Relaxed point defects in YF3 (Pnma)

Each is one defect in a periodic cell, named by the atoms that it adds and removes. Nearby atoms may have rearranged, and its site needn't be the most stable one. Unless it was free, the lattice is the bulk crystal's, which may come from another functional.

Pd in place of one Y atom (F72PdY23, charge -3), loosely relaxed in r2SCAN:
96
Lattice="6.3779 -6.8623 4.3746 -6.3779 -6.8623 -4.3746 6.3779 0 -8.7491" pbc="T T T"
F 2.275 -6.491 -11.355
Y 2.358 -8.533 -10.66
F 1.003 -7.287 -9.231
Y 5.552 -8.643 -8.981
F 3.034 -5.149 -9.023
Y 5.549 -1.659 -8.976
F 3.265 -8.543 -8.383
Y 0.736 -5.151 -8.42
F 5.134 -10.633 -8.227
F 5.31 -6.439 -8.175
F 5.308 -3.862 -8.176
F -1.129 -6.468 -8.125
F 2.15 -10.718 -7.156
F 2.091 -6.432 -7.055
F 8.496 -6.444 -7.106
F 2.092 -3.866 -7.056
F 8.496 -3.853 -7.105
F 8.651 -10.672 -6.975
F 0.118 -8.577 -6.964
Y 4.106 -12.01 -6.9
F 6.485 -8.557 -6.886
F 6.483 -1.743 -6.883
Y 3.986 -5.152 -6.85
Y 2.339 -8.592 -6.311
Y 8.732 -8.628 -6.29
Y 2.337 -1.705 -6.309
F 6.213 -5.148 -6.161
F -0.157 -5.148 -6.133
F 4.201 -9.831 -5.997
F -2.164 -7.319 -5.969
F 4.213 -7.285 -6.043
F 4.213 -3.013 -6.045
F 4.2 -0.467 -5.995
F 6.046 -12.012 -5.929
F 1.006 -9.878 -5.004
F 2.967 -12.009 -4.906
F 7.38 -9.873 -4.856
F 1.083 -7.319 -4.929
F 7.411 -7.303 -4.904
F 9.349 -5.149 -4.864
F 1.085 -2.979 -4.93
F 7.412 -2.995 -4.903
F 3.05 -5.147 -4.759
Y -0.836 -8.58 -4.641
Y 5.513 -8.593 -4.648
Y 5.517 -1.706 -4.647
F -2.576 -5.125 -4.517
Y 0.827 -12.01 -4.148
Y 0.832 -5.15 -4.101
Y 7.22 -5.147 -4.118
F -1.116 -10.726 -3.973
F -3.023 -8.635 -3.975
F 9.641 -8.619 -4.007
F 3.324 -8.514 -3.99
F 3.326 -1.786 -3.989
F 11.512 -6.529 -3.852
F 5.31 -6.427 -3.868
F 5.309 -3.871 -3.868
F 5.25 -10.693 -3.753
F -0.867 -6.532 -3.692
F -0.855 -3.758 -3.682
F 2.17 -13.421 -2.946
F 2.167 -10.604 -2.937
F 8.528 -6.442 -2.782
F 2.131 -6.422 -2.73
F 2.131 -3.875 -2.729
F 0.183 -8.669 -2.634
F 6.498 -8.584 -2.592
F 0.185 -1.624 -2.634
Y 4.017 -5.148 -2.467
Y -2.351 -5.151 -2.362
Y 3.893 -12.01 -2.323
F -0.172 -12.01 -2.09
Y 2.328 -8.574 -1.894
F 6.237 -5.148 -1.864
Y 2.326 -1.722 -1.89
F -2.142 -9.859 -1.714
F 4.235 -7.294 -1.705
F -0.145 -5.151 -1.72
F 4.234 -3 -1.708
F 4.215 -9.834 -1.6
F -2.045 -7.338 -1.601
F -2.047 -2.962 -1.6
Pd 1.671 -12.026 -0.639
F 7.381 -7.28 -0.634
F 1.027 -7.221 -0.567
F 1.024 -3.079 -0.567
F 1.065 -9.656 -0.473
F 1.056 -0.648 -0.468
F 3.022 -5.149 -0.41
Y 5.544 -8.58 -0.268
Y 0.811 -5.15 0.298
F 3.36 -8.527 0.403
F 5.263 -6.435 0.406
Y 4.038 -5.148 1.889
F 4.234 -7.304 2.663

Pd in place of one Y atom (F72PdY23, charge -2, atomic moments summing to 1 μB), loosely relaxed in r2SCAN:
96
Lattice="6.3779 -6.8623 4.3746 -6.3779 -6.8623 -4.3746 6.3779 0 -8.7491" pbc="T T T"
F 2.233 -6.48 -11.395
Y 2.358 -8.542 -10.676
F 1.039 -7.304 -9.246
F 3.067 -5.148 -9.085
Y 5.537 -8.633 -9.004
Y 5.539 -1.665 -9.004
Y 0.831 -5.149 -8.483
F 3.294 -8.544 -8.379
F 5.116 -10.627 -8.227
F 5.319 -6.442 -8.194
F 5.319 -3.855 -8.193
F -1.049 -6.46 -8.147
F 2.165 -10.728 -7.118
F 2.126 -6.433 -7.074
F 8.476 -6.448 -7.133
F 2.127 -3.864 -7.074
F 8.476 -3.849 -7.134
F 8.612 -10.679 -7.021
Y 4.108 -12.01 -6.873
F 0.145 -8.606 -6.939
F 6.493 -8.564 -6.908
Y 4.015 -5.15 -6.851
F 6.493 -1.732 -6.908
Y 2.362 -8.594 -6.302
Y 8.736 -8.618 -6.302
Y 2.36 -1.704 -6.302
F 6.218 -5.148 -6.162
F -0.125 -5.149 -6.149
F 6.084 -12.01 -5.965
F 4.222 -9.841 -5.977
F -2.126 -7.317 -6.02
F 4.227 -7.29 -6.025
F 4.227 -3.008 -6.025
F 4.222 -0.457 -5.977
F 1.073 -9.88 -4.917
F 7.416 -9.856 -4.872
F 1.087 -7.312 -4.918
F 7.432 -7.3 -4.902
F 9.341 -5.149 -4.877
F 1.087 -2.987 -4.918
F 7.432 -2.997 -4.903
F 3.041 -12.012 -4.77
F 3.058 -5.148 -4.757
Y -0.822 -8.585 -4.658
F -2.925 -5.149 -4.697
Y 5.541 -8.582 -4.645
Y 5.542 -1.717 -4.644
Y 0.84 -12.011 -4.105
Y 0.845 -5.149 -4.093
Y 7.236 -5.148 -4.112
F -1.098 -10.725 -3.968
F -3.03 -8.61 -4.011
F 3.331 -8.567 -3.966
F 9.672 -8.616 -4.005
F 3.332 -1.731 -3.967
F 11.494 -6.532 -3.853
F 5.326 -6.427 -3.859
F 5.325 -3.87 -3.858
F 5.328 -10.702 -3.773
F -0.957 -6.479 -3.801
F -0.957 -3.819 -3.801
F 2.153 -13.301 -2.708
F 2.152 -10.721 -2.708
F 2.139 -6.427 -2.719
F 8.543 -6.433 -2.743
F 2.139 -3.87 -2.72
F 0.181 -8.642 -2.62
F 6.523 -8.555 -2.565
F 0.181 -1.656 -2.621
Y -2.383 -5.149 -2.488
Y 4.032 -5.15 -2.468
Y 4.029 -12.011 -2.434
F -0.224 -12.011 -2.063
Y 2.347 -8.583 -1.892
Y 2.346 -1.715 -1.892
F 6.257 -5.15 -1.836
F -0.142 -5.148 -1.792
F -2.15 -9.859 -1.734
F -2.059 -7.326 -1.65
F 4.245 -7.298 -1.704
F 4.244 -3 -1.705
F 4.252 -9.844 -1.645
F -2.058 -2.97 -1.65
F 1.024 -7.275 -0.563
F 1.025 -3.023 -0.563
F 1.064 -9.774 -0.486
F 7.451 -7.28 -0.542
F 1.063 -0.523 -0.486
F 3.022 -5.149 -0.413
Y 5.556 -8.576 -0.284
Pd 1.013 -12.011 -0.181
Y 0.799 -5.148 0.258
F 3.348 -8.55 0.365
F 5.28 -6.436 0.407
Y 3.99 -5.148 1.86
F 4.229 -7.301 2.642

Pd in place of one Y atom (F72PdY23, atomic moments summing to 1 μB), loosely relaxed in r2SCAN:
96
Lattice="6.3779 -6.8623 4.3746 -6.3779 -6.8623 -4.3746 6.3779 0 -8.7491" pbc="T T T"
F 1.976 -6.291 -11.582
Y 2.357 -8.61 -10.665
F 1.066 -7.278 -9.335
F 3.035 -5.13 -9.121
Y 5.552 -8.617 -9.003
Y 5.56 -1.785 -9.021
Y 0.82 -5.129 -8.464
F 3.296 -8.578 -8.381
F 5.596 -13.175 -8.251
F 5.227 -10.636 -8.199
F -1.06 -6.468 -8.194
F 5.305 -6.439 -8.247
F 5.33 -3.891 -8.228
F 2.137 -10.728 -7.089
F 8.602 -10.659 -7.059
F 2.12 -6.43 -7.093
F 8.547 -6.431 -7.076
F 2.142 -3.86 -7.075
F 8.522 -3.887 -7.088
F 0.139 -8.575 -6.983
F 6.545 -1.752 -6.977
Y 4.098 -11.954 -6.864
F 6.509 -8.535 -6.908
Y 4.025 -5.162 -6.832
Y 2.339 -8.567 -6.301
Y 8.729 -8.593 -6.297
Y 2.363 -1.711 -6.318
F 6.247 -5.168 -6.187
F -0.168 -5.15 -6.176
F 4.26 -3.006 -6.055
F 4.306 -0.443 -6.137
F 6.09 -11.967 -5.97
F 4.201 -9.84 -5.988
F -2.185 -7.303 -6.033
F 4.232 -7.292 -6.046
F 1.032 -9.848 -4.935
F 7.435 -9.841 -4.869
F 1.011 -7.288 -4.909
F 7.457 -7.293 -4.877
F -3.518 -5.085 -4.854
F 1.057 -3.007 -4.9
F 7.44 -3.012 -4.914
F 3.094 -12.037 -4.765
F 3.034 -5.169 -4.772
F 9.451 -5.166 -4.765
Y 5.536 -8.573 -4.651
Y 5.565 -1.714 -4.685
Y -0.86 -8.571 -4.629
Y 0.877 -12.007 -4.181
Y 0.804 -5.163 -4.106
Y 7.23 -5.156 -4.104
F 3.348 -1.703 -4.053
F -3.041 -8.595 -3.965
F 9.742 -8.583 -3.992
F 3.324 -8.544 -3.973
F -1.138 -6.403 -3.872
F 5.329 -6.431 -3.864
F -1.093 -3.872 -3.862
F 5.322 -3.868 -3.859
F -0.997 -10.75 -3.792
F 5.312 -10.69 -3.793
F 2.134 -10.718 -2.786
F 2.157 -3.891 -2.753
F 2.11 -13.308 -2.735
F 2.121 -6.431 -2.712
F 8.542 -6.415 -2.704
F 6.517 -8.571 -2.563
F 0.114 -8.528 -2.583
F 0.159 -1.753 -2.606
Y 4.013 -12.008 -2.52
Y 4.023 -5.183 -2.482
Y -2.383 -5.099 -2.423
Y 2.373 -1.784 -2.01
Y 2.338 -8.588 -1.904
F -0.154 -5.155 -1.823
F 6.236 -5.162 -1.824
F -0.005 -11.958 -1.681
F -2.134 -9.859 -1.686
F -2.253 -7.254 -1.684
F -2.073 -2.982 -1.651
F 4.253 -3.027 -1.653
F 4.206 -9.882 -1.633
F 4.253 -7.291 -1.649
F 1.069 -3.072 -0.572
F 1.128 -0.636 -0.556
F 1.06 -9.787 -0.526
F 1.065 -7.274 -0.518
F 7.448 -7.304 -0.547
F 3.081 -5.157 -0.378
Y 5.542 -8.585 -0.29
Pd 0.978 -12.365 0.002
Y 0.842 -5.179 0.269
F 3.379 -8.525 0.418
F 5.395 -6.421 0.598
Y 4.037 -5.153 1.925
F 4.292 -7.272 2.782

Pd in place of one Y atom (F72PdY23, charge +2, atomic moments summing to 0.9 μB), loosely relaxed in r2SCAN:
96
Lattice="6.3779 -6.8623 4.3746 -6.3779 -6.8623 -4.3746 6.3779 0 -8.7491" pbc="T T T"
F 2.295 -6.41 -11.456
Y 2.322 -8.626 -10.635
F 1.058 -7.218 -9.341
Y 5.535 -8.592 -9.051
F 3.062 -5.147 -9.09
Y 5.497 -1.65 -8.992
F 5.042 -10.709 -8.374
F 3.304 -8.579 -8.411
Y 0.867 -5.15 -8.394
F -1.032 -6.4 -8.297
F 5.344 -6.417 -8.307
F 5.325 -3.889 -8.309
F 2.094 -10.755 -7.089
F 2.143 -6.44 -7.068
F 8.459 -6.431 -7.108
F 8.456 -3.85 -7.096
F 8.72 -10.738 -7.036
F 0.154 -8.551 -6.985
F 6.54 -8.646 -7.008
F 2.13 -3.896 -7.047
F 6.525 -1.668 -6.956
Y 3.95 -12.079 -6.916
Y 4.052 -5.157 -6.824
F 6.458 -11.966 -6.715
Y 2.349 -8.6 -6.323
Y 8.72 -8.511 -6.261
Y 2.317 -1.74 -6.315
F 4.291 -9.914 -6.16
F -0.145 -5.147 -6.214
F 6.232 -5.143 -6.215
F 4.266 -7.331 -6.093
F 4.258 -2.987 -6.091
F -2.108 -7.249 -6.032
F 4.145 -0.433 -5.944
F 7.432 -9.939 -4.976
F 1.045 -9.845 -4.929
F 1.048 -7.318 -4.897
F 7.38 -7.303 -4.934
F 1.036 -2.99 -4.882
F 7.396 -2.989 -4.899
F 3.079 -11.985 -4.783
F -5.477 -6.692 -4.82
F 9.297 -5.15 -4.822
F -3.306 -5.132 -4.768
F 3.065 -5.148 -4.774
Y 5.537 -8.609 -4.686
Y 5.522 -1.713 -4.652
Y -0.838 -8.576 -4.593
Y 0.891 -12.006 -4.249
Y 0.889 -5.157 -4.16
Y 7.151 -5.152 -4.117
F 3.353 -8.644 -4.019
F 9.618 -8.636 -4.037
F -3.102 -8.499 -4.015
F 5.33 -10.766 -3.947
F 5.276 -6.454 -3.863
F 5.281 -3.862 -3.859
F 3.348 -1.759 -3.942
F -0.96 -10.757 -3.769
F 11.345 -6.618 -3.778
F -1.011 -6.422 -3.768
F -1.01 -3.88 -3.769
F 2.117 -13.286 -2.738
F 2.095 -10.745 -2.711
F 2.179 -6.474 -2.737
F 8.447 -6.448 -2.732
F 2.152 -3.859 -2.704
Y 4.026 -12.01 -2.571
F 6.523 -8.63 -2.632
F 0.178 -8.676 -2.475
Y 4.019 -5.151 -2.466
F 0.179 -1.605 -2.465
Y -2.064 -5.135 -2.196
Y 2.415 -8.599 -1.937
Y 2.398 -1.709 -1.924
F -2.182 -9.805 -1.771
F 0.066 -5.158 -1.789
F 6.212 -5.154 -1.839
F 4.271 -9.907 -1.655
F -2.131 -7.308 -1.657
F -2.102 -2.946 -1.665
F 4.279 -7.299 -1.592
F 4.269 -3 -1.6
F -0.653 -11.792 -1.183
F 7.412 -7.317 -0.556
F 1.094 -7.429 -0.509
F 1.069 -2.838 -0.474
F 1.021 -10.271 -0.36
F 3.058 -5.143 -0.372
Y 5.542 -8.58 -0.191
Y 0.856 -5.133 0.288
F 3.305 -8.63 0.379
Pd 1.429 -11.97 0.591
F 5.439 -6.38 0.665
Y 3.938 -5.129 1.868
F 4.205 -7.28 2.654

Na in place of one Y atom (F72NaY23, charge -2), loosely relaxed in r2SCAN:
96
Lattice="6.3779 -6.8623 4.3746 -6.3779 -6.8623 -4.3746 6.3779 0 -8.7491" pbc="T T T"
F 2.175 -6.472 -11.415
Y 2.358 -8.539 -10.675
F 1.043 -7.304 -9.241
F 3.05 -5.144 -9.105
Y 5.556 -8.634 -9.005
Y 5.558 -1.657 -9.006
Y 0.824 -5.146 -8.477
F 3.313 -8.562 -8.361
F 5.222 -10.676 -8.22
F -1.054 -6.452 -8.156
F 5.322 -6.438 -8.196
F 5.322 -3.852 -8.196
F 2.157 -10.723 -7.105
F 2.131 -6.431 -7.077
F 8.504 -6.437 -7.113
F 2.132 -3.859 -7.078
F 8.504 -3.854 -7.113
F 8.552 -10.682 -7.043
Y 4.096 -12.006 -6.867
F 0.149 -8.6 -6.939
F 6.5 -8.559 -6.908
Y 4.022 -5.148 -6.851
F 6.499 -1.732 -6.906
Y 2.365 -8.588 -6.289
Y 8.734 -8.615 -6.301
Y 2.362 -1.704 -6.288
F 6.224 -5.145 -6.155
F -0.131 -5.146 -6.149
F 6.11 -12.008 -5.995
F 4.233 -9.844 -5.995
F -2.126 -7.317 -6.027
F 4.233 -7.286 -6.021
F 4.233 -3.006 -6.021
F 4.233 -0.449 -5.997
F 1.066 -9.873 -4.905
F 7.421 -9.85 -4.867
F 1.072 -7.299 -4.914
F 7.437 -7.293 -4.898
F 1.071 -2.993 -4.914
F 7.436 -2.998 -4.899
F 3.039 -12.009 -4.77
F 3.05 -5.145 -4.761
F 9.378 -5.147 -4.821
Y -0.828 -8.583 -4.657
F -3.122 -5.148 -4.728
Y 5.542 -8.579 -4.645
Y 5.543 -1.714 -4.643
Y 0.831 -12.008 -4.06
Y 0.832 -5.146 -4.077
Y 7.23 -5.145 -4.1
F -3.029 -8.602 -3.999
F 3.328 -8.568 -3.977
F 9.691 -8.591 -3.985
F 3.328 -1.724 -3.98
F -1.097 -10.719 -3.929
F 5.323 -10.703 -3.781
F -1.013 -6.453 -3.838
F 11.599 -6.477 -3.845
F 5.328 -6.426 -3.849
F 5.327 -3.865 -3.849
F -1.014 -3.839 -3.838
F 2.159 -13.297 -2.712
F 2.159 -10.72 -2.711
F 2.14 -6.429 -2.722
F 8.536 -6.43 -2.73
F 2.14 -3.862 -2.722
F 0.164 -8.596 -2.626
F 6.526 -8.554 -2.565
F 0.163 -1.697 -2.625
Y -2.428 -5.147 -2.523
Y 4.029 -5.146 -2.459
Y 4.018 -12.008 -2.416
F -0.173 -12.01 -1.987
Y 2.334 -8.589 -1.889
Y 2.335 -1.703 -1.889
F -0.154 -5.145 -1.815
F 6.247 -5.145 -1.814
F -2.143 -9.853 -1.697
F 4.252 -9.838 -1.652
F 4.241 -7.296 -1.692
F 4.24 -2.997 -1.693
F -2.089 -7.311 -1.65
F -2.09 -2.981 -1.649
F 1.035 -7.256 -0.556
F 1.036 -3.036 -0.555
F 1.058 -9.765 -0.529
F 7.443 -7.281 -0.531
F 1.061 -0.53 -0.526
F 3.026 -5.146 -0.416
Y 5.55 -8.572 -0.283
Na 0.861 -12.007 0.198
Y 0.814 -5.146 0.262
F 3.348 -8.553 0.375
F 5.28 -6.436 0.446
Y 4.038 -5.145 1.908
F 4.235 -7.302 2.677

Na in place of one Y atom (F72NaY23, atomic moments summing to 1.8 μB), loosely relaxed in r2SCAN:
96
Lattice="6.3779 -6.8623 4.3746 -6.3779 -6.8623 -4.3746 6.3779 0 -8.7491" pbc="T T T"
F 2.17 -6.47 -11.489
Y 2.364 -8.575 -10.664
F 1.047 -7.275 -9.302
F 3.023 -5.145 -9.155
Y 5.539 -8.589 -9.014
Y 5.54 -1.702 -9.014
F 3.307 -8.569 -8.374
Y 0.824 -5.146 -8.449
F 5.241 -10.679 -8.195
F -1.052 -6.454 -8.172
F 5.314 -6.431 -8.207
F 5.314 -3.861 -8.206
F 2.139 -10.72 -7.102
F 8.547 -10.684 -7.115
F 2.138 -6.432 -7.096
F 8.506 -6.437 -7.102
F 2.139 -3.857 -7.095
F 8.505 -3.854 -7.102
F 0.144 -8.58 -6.947
F 6.51 -8.571 -6.941
F 6.51 -1.72 -6.94
Y 4.04 -12.008 -6.847
Y 4.023 -5.148 -6.83
Y 2.355 -8.58 -6.294
Y 8.74 -8.579 -6.291
Y 2.352 -1.708 -6.294
F -0.136 -5.146 -6.157
F 6.235 -5.145 -6.17
F 6.109 -12.008 -6.021
F 4.232 -9.854 -6.01
F -2.141 -7.288 -6.006
F 4.238 -7.296 -6.029
F 4.237 -2.997 -6.03
F 4.232 -0.439 -6.011
F 1.064 -9.865 -4.902
F 7.424 -9.878 -4.927
F 1.072 -7.297 -4.91
F 7.428 -7.301 -4.908
F 1.072 -2.996 -4.91
F 7.427 -2.99 -4.908
F 3.053 -12.008 -4.759
F 3.056 -5.145 -4.761
F 9.401 -5.146 -4.795
Y -0.822 -8.576 -4.657
F -3.121 -5.147 -4.699
Y 5.536 -8.572 -4.642
Y 5.537 -1.718 -4.643
Y 0.844 -12.009 -4.094
Y 0.851 -5.147 -4.095
Y 7.218 -5.147 -4.1
F -3.041 -8.592 -3.99
F 3.336 -8.576 -3.975
F 9.685 -8.585 -3.999
F 3.336 -1.717 -3.977
F -1.071 -10.717 -3.876
F 5.326 -10.701 -3.798
F 11.619 -6.474 -3.821
F -1.011 -6.449 -3.819
F 5.326 -6.428 -3.845
F 5.325 -3.863 -3.845
F -1.011 -3.844 -3.819
F 2.15 -13.293 -2.709
F 2.15 -10.724 -2.708
F 2.145 -6.427 -2.716
F 8.517 -6.431 -2.727
F 2.146 -3.864 -2.716
F 0.151 -8.588 -2.595
F 6.521 -8.575 -2.573
F 0.151 -1.704 -2.595
Y 4.027 -12.009 -2.462
Y -2.371 -5.146 -2.479
Y 4.034 -5.148 -2.455
F -0.161 -12.009 -1.93
Y 2.351 -8.573 -1.91
Y 2.351 -1.719 -1.91
F -0.141 -5.145 -1.796
F 6.239 -5.145 -1.8
F -2.128 -9.872 -1.666
F -2.117 -7.304 -1.654
F 4.25 -7.3 -1.666
F -2.117 -2.988 -1.654
F 4.25 -2.993 -1.666
F 4.236 -9.868 -1.631
F 1.043 -9.803 -0.55
F 1.04 -7.271 -0.546
F 7.441 -7.289 -0.527
F 1.04 -3.02 -0.546
F 1.044 -0.49 -0.548
F 3.046 -5.145 -0.388
Y 5.556 -8.578 -0.284
Na 0.848 -12.008 0.204
Y 0.822 -5.146 0.272
F 3.337 -8.563 0.385
F 5.306 -6.437 0.499
Y 4.008 -5.146 1.898
F 4.25 -7.284 2.708

Na in place of one Y atom (F72NaY23, charge +2), loosely relaxed in r2SCAN:
96
Lattice="6.3779 -6.8623 4.3746 -6.3779 -6.8623 -4.3746 6.3779 0 -8.7491" pbc="T T T"
F 2.168 -6.369 -11.449
Y 2.312 -8.549 -10.709
F 1.023 -7.288 -9.31
F 3.014 -5.18 -9.204
Y 5.506 -1.766 -9.071
Y 5.442 -8.572 -8.981
Y 0.834 -5.162 -8.477
F 3.279 -8.538 -8.369
F 5.266 -3.878 -8.287
F 5.356 -10.687 -8.242
F -1.058 -6.438 -8.153
F 5.286 -6.417 -8.244
F 7.953 -10.423 -7.609
F 2.14 -3.827 -7.17
F 2.143 -10.698 -7.09
F 2.125 -6.413 -7.082
F 8.511 -6.358 -7.066
F 8.499 -3.828 -7.13
F 6.473 -1.732 -6.98
F 0.153 -8.579 -6.919
F 6.478 -8.455 -6.943
Y 4.053 -11.976 -6.849
Y 4.018 -5.134 -6.826
Y 2.351 -8.57 -6.279
Y 8.726 -8.414 -6.286
Y 2.361 -1.686 -6.311
F -0.124 -5.144 -6.154
F 6.238 -5.129 -6.201
F 6.14 -12.06 -6.073
F 4.264 -9.837 -6.047
F -2.115 -7.286 -5.986
F 4.227 -7.28 -6.025
F 4.234 -2.976 -6.048
F 4.219 -0.394 -5.965
F 7.493 -9.967 -5.191
F 7.432 -7.286 -4.868
F 1.077 -2.989 -4.942
F 7.42 -2.983 -4.93
F 1.095 -9.866 -4.826
F 1.111 -7.316 -4.85
F 3.068 -5.132 -4.762
F 9.424 -5.131 -4.77
Y 5.546 -8.559 -4.666
F 3.054 -11.904 -4.649
Y -0.802 -8.588 -4.61
F -3.053 -5.151 -4.63
Y 5.524 -1.71 -4.626
Y 0.832 -12.015 -4.056
Y 0.888 -5.131 -4.119
Y 7.221 -5.117 -4.09
F -3.037 -8.573 -3.988
F 3.359 -8.587 -3.976
F 9.657 -8.576 -4.049
F 3.325 -1.701 -3.977
F -1.068 -10.714 -3.861
F 5.333 -6.401 -3.858
F 5.387 -10.686 -3.818
F 11.528 -6.567 -3.807
F -0.935 -6.484 -3.786
F -0.986 -3.849 -3.806
F 5.327 -3.842 -3.845
F 2.148 -13.263 -2.65
F 2.151 -6.383 -2.67
F 8.53 -6.395 -2.707
F 2.169 -3.834 -2.737
F 6.557 -8.57 -2.62
F 0.102 -1.755 -2.576
F 2.037 -10.661 -2.473
Y -2.291 -5.231 -2.48
Y 4.047 -12 -2.407
F 0.184 -8.716 -2.413
Y 4.064 -5.106 -2.442
F -0.18 -12.015 -1.876
Y 2.427 -8.461 -1.946
Y 2.365 -1.714 -1.899
F -0.112 -5.179 -1.789
F 6.268 -5.119 -1.792
F -2.381 -3.069 -1.774
F -2.183 -9.846 -1.652
F 4.254 -9.84 -1.654
F -2.121 -7.333 -1.683
F 4.31 -7.269 -1.695
F 4.266 -2.974 -1.648
F 1.038 -3.075 -0.575
F 7.452 -7.283 -0.512
F 1.028 -0.611 -0.515
F 1.518 -10.331 -0.392
F 1.054 -7.427 -0.448
F 3.046 -5.161 -0.389
Y 5.568 -8.569 -0.285
Na 0.686 -12.366 0.223
Y 0.824 -5.161 0.275
F 3.318 -8.54 0.358
F 5.315 -6.429 0.503
Y 4.037 -5.102 1.916
F 4.268 -7.291 2.674

Na in place of one Y atom (F72NaY23, charge -1, atomic moments summing to 0.9 μB), relaxed in r2SCAN:
96
Lattice="6.3779 -6.8623 4.3746 -6.3779 -6.8623 -4.3746 6.3779 0 -8.7491" pbc="T T T"
F 2.174 -6.467 -11.464
Y 2.364 -8.565 -10.668
F 1.056 -7.287 -9.276
F 3.038 -5.142 -9.137
Y 5.548 -8.613 -9.002
Y 5.55 -1.672 -9.001
Y 0.824 -5.143 -8.462
F 3.312 -8.564 -8.366
F 5.232 -10.673 -8.211
F -1.048 -6.455 -8.163
F 5.318 -6.431 -8.204
F 5.318 -3.855 -8.203
F 2.157 -10.722 -7.1
F 8.552 -10.682 -7.09
F 2.139 -6.429 -7.086
F 8.507 -6.433 -7.107
F 2.14 -3.856 -7.087
F 8.506 -3.852 -7.107
Y 4.086 -12.005 -6.859
F 0.15 -8.587 -6.941
F 6.514 -8.559 -6.924
F 6.51 -1.728 -6.919
Y 4.026 -5.144 -6.838
Y 2.366 -8.584 -6.29
Y 8.74 -8.584 -6.292
Y 2.364 -1.703 -6.289
F -0.131 -5.144 -6.153
F 6.233 -5.143 -6.163
F 6.114 -12.006 -5.998
F 4.238 -9.844 -6
F -2.133 -7.294 -6.012
F 4.239 -7.287 -6.024
F 4.239 -3 -6.024
F 4.238 -0.445 -6.002
F 1.069 -9.866 -4.903
F 7.432 -9.863 -4.902
F 1.076 -7.295 -4.91
F 7.436 -7.295 -4.898
F 1.075 -2.993 -4.91
F 7.437 -2.993 -4.897
F 3.056 -12.007 -4.76
F 3.056 -5.143 -4.759
F 9.387 -5.145 -4.814
Y -0.822 -8.577 -4.655
F -3.126 -5.146 -4.707
Y 5.544 -8.573 -4.644
Y 5.545 -1.714 -4.645
Y 0.845 -12.005 -4.08
Y 0.845 -5.144 -4.088
Y 7.231 -5.144 -4.098
F -3.032 -8.595 -3.992
F 3.338 -8.568 -3.974
F 9.689 -8.585 -3.993
F 3.337 -1.719 -3.975
F -1.076 -10.716 -3.901
F 5.329 -10.696 -3.787
F 11.612 -6.474 -3.838
F -1.01 -6.448 -3.827
F 5.33 -6.425 -3.846
F 5.33 -3.862 -3.846
F -1.011 -3.841 -3.827
F 2.156 -13.292 -2.707
F 2.157 -10.72 -2.708
F 2.145 -6.424 -2.716
F 8.534 -6.427 -2.725
F 2.146 -3.863 -2.716
F 0.164 -8.591 -2.607
F 6.528 -8.564 -2.566
F 0.163 -1.697 -2.606
Y 4.027 -12.006 -2.451
Y -2.382 -5.144 -2.491
Y 4.036 -5.144 -2.455
F -0.158 -12.007 -1.958
Y 2.349 -8.577 -1.899
Y 2.349 -1.711 -1.898
F -0.145 -5.143 -1.803
F 6.249 -5.143 -1.807
F -2.131 -9.859 -1.685
F -2.104 -7.306 -1.651
F 4.251 -7.296 -1.677
F -2.103 -2.981 -1.651
F 4.25 -2.992 -1.678
F 4.244 -9.857 -1.635
F 1.058 -9.787 -0.535
F 1.039 -7.264 -0.548
F 7.446 -7.284 -0.528
F 1.038 -3.023 -0.547
F 1.061 -0.503 -0.53
F 3.041 -5.143 -0.398
Y 5.555 -8.574 -0.28
Na 0.849 -12.008 0.175
Y 0.821 -5.144 0.269
F 3.346 -8.555 0.384
F 5.3 -6.433 0.473
Y 4.025 -5.143 1.903
F 4.248 -7.291 2.689
